Relaxed structures: Si0.96875Ge0.03125/Si0.90625Sn0.09375 on Si(001)

Each layer is strained to the substrate's lattice, and an alloy is one quasirandom cell.

A superlattice of the two layers (GeSi92Sn3), relaxed in r2SCAN:
96
Lattice="7.682 0 0 0 7.682 0 0 0 33.1493" pbc="T T T"
Si 3.85 0.007 0.632
Si 3.852 3.84 0.646
Si 7.669 3.851 0.67
Si 7.67 7.678 0.656
Si 5.755 0.003 2.023
Si 1.925 3.847 2.011
Si 5.755 3.842 2.034
Si 1.925 7.68 1.997
Si 1.922 1.915 3.368
Si 5.759 1.92 3.393
Si 1.926 5.77 3.375
Si 5.755 5.766 3.392
Si 0.007 1.916 4.745
Si 3.832 1.916 4.749
Si 0.006 5.768 4.744
Si 3.834 5.768 4.754
Si 0.002 0.001 6.121
Si 3.838 0.002 6.126
Si 0.025 3.842 6.098
Si 3.815 3.841 6.103
Si 1.919 0 7.49
Si 5.762 0.001 7.491
Si 1.919 3.841 7.489
Ge 5.762 3.84 7.49
Si 1.92 1.919 8.857
Si 5.762 1.895 8.88
Si 1.92 5.763 8.856
Si 5.762 5.786 8.879
Si 0.006 1.914 10.232
Si 3.835 1.914 10.232
Si 0.006 5.766 10.231
Si 3.835 5.766 10.231
Si 0.004 3.84 11.59
Si 3.838 3.84 11.591
Si 0.008 7.681 11.604
Si 3.833 7.68 11.605
Si 5.763 3.84 12.948
Si 1.92 3.839 12.965
Si 1.92 7.68 12.98
Si 5.763 7.679 12.96
Si 1.92 1.922 14.34
Si 5.763 1.925 14.315
Si 1.919 5.755 14.339
Si 5.765 5.753 14.32
Si 3.854 1.924 15.692
Si 7.67 1.924 15.695
Si 3.851 5.751 15.69
Si 7.674 5.752 15.701
Si 3.862 7.677 17.042
Si 7.663 -0.001 17.053
Si 3.85 3.838 17.067
Si 7.675 3.834 17.077
Si 1.927 0.002 18.366
Si 1.927 3.831 18.427
Si 5.757 3.841 18.458
Si 5.756 7.673 18.451
Si 1.922 5.79 19.737
Si 1.937 1.883 19.763
Si 5.749 1.914 19.823
Si 5.76 5.758 19.842
Si 0.029 1.888 21.129
Si 3.814 1.889 21.191
Si 0.054 5.779 21.151
Si 3.786 5.779 21.158
Si 0.145 3.818 22.438
Si 0.032 0.009 22.549
Si 3.694 3.849 22.488
Si 3.816 7.657 22.597
Sn 5.783 3.915 23.884
Si 5.789 7.613 23.889
Si 1.9 0.02 23.999
Si 1.893 3.812 23.987
Si 1.81 5.758 25.31
Si 1.912 1.917 25.44
Si 5.896 5.886 25.413
Sn 5.746 1.814 25.561
Si 0.041 5.793 26.849
Sn 3.824 5.785 26.847
Si 0.141 1.911 26.972
Si 3.681 1.905 26.991
Si 0.027 3.872 28.263
Si 0.058 7.668 28.306
Si 3.785 0.086 28.422
Si 3.813 3.763 28.377
Si 5.787 0.024 29.663
Si 5.786 3.824 29.657
Si 1.893 3.858 29.716
Si 1.893 7.674 29.773
Si 5.763 5.763 31.019
Si 1.888 1.938 31.091
Si 5.794 1.926 31.058
Si 1.915 5.752 31.108
Si 3.849 1.93 32.409
Si 3.86 5.759 32.426
Si 7.659 5.758 32.435
Si 7.673 1.93 32.468
